Relaxed structures: Fm-3m ZrO2(110) on Pnma GeS(001)

2 cells of ZrO2(110) on 1 of GeS(001), with [1-10] along [010]; the film is strained by +3.5% and +0.3% in the plane and −0.7% along its normal. The learned potential PET-MAD placed the film on the substrate, for up to three pairs of terminations. DFT then relaxed up to 6 Å on each side of the interface, with the rest of the substrate held and the rest of the film rigid, and the same atoms of each slab alone.

The strained slab of Fm-3m ZrO2(110) alone (44 O and 22 Zr atoms), relaxed in r2SCAN+rVV10:
66
Lattice="3.6021 0 0 0 10.5188 0 0 0 32" pbc="T T F"
O 0.908 4.192 6.987
O 0.908 9.452 6.987
O 0.908 1.727 7.056
O 0.908 6.987 7.056
Zr 2.709 3.051 7.346
Zr 2.709 8.31 7.346
Zr 0.908 0.352 8.556
Zr 0.908 5.612 8.556
O 2.709 4.442 8.816
O 2.709 9.702 8.816
O 2.709 1.743 8.887
O 2.709 7.002 8.887
O 0.908 0.831 10.669
O 0.908 6.091 10.669
O 0.907 3.423 10.82
O 0.907 8.682 10.82
Zr 2.708 2.426 10.874
Zr 2.708 7.685 10.874
O 2.709 1.153 12.53
O 2.708 3.788 12.531
Zr 0.908 5.101 12.53
O 2.709 6.412 12.53
O 2.708 9.048 12.531
Zr 0.908 10.36 12.53
O 0.907 1.159 14.314
Zr 2.709 2.471 14.314
O 0.908 3.782 14.313
O 0.907 6.418 14.314
Zr 2.709 7.731 14.314
O 0.908 9.042 14.313
O 2.709 1.153 16.096
O 2.708 3.788 16.097
Zr 0.908 5.101 16.097
O 2.709 6.412 16.096
O 2.708 9.048 16.097
Zr 0.908 10.36 16.097
O 0.907 1.159 17.88
Zr 2.709 2.471 17.88
O 0.908 3.782 17.88
O 0.907 6.418 17.88
Zr 2.709 7.731 17.88
O 0.908 9.042 17.88
O 2.709 1.153 19.663
O 2.708 3.788 19.663
Zr 0.908 5.101 19.663
O 2.709 6.412 19.663
O 2.708 9.048 19.663
Zr 0.908 10.36 19.663
O 0.909 1.165 21.433
Zr 2.709 2.471 21.351
O 0.909 3.77 21.431
O 0.909 6.425 21.433
Zr 2.709 7.73 21.351
O 0.909 9.029 21.431
O 2.71 1.135 23.216
O 2.71 3.797 23.214
O 2.71 6.394 23.216
O 2.71 9.057 23.214
Zr 0.91 5.102 23.42
Zr 0.91 10.361 23.42
Zr 2.711 2.472 24.75
Zr 2.711 7.731 24.75
O 0.909 1.233 25.028
O 0.909 3.723 25.028
O 0.909 6.492 25.028
O 0.909 8.982 25.028
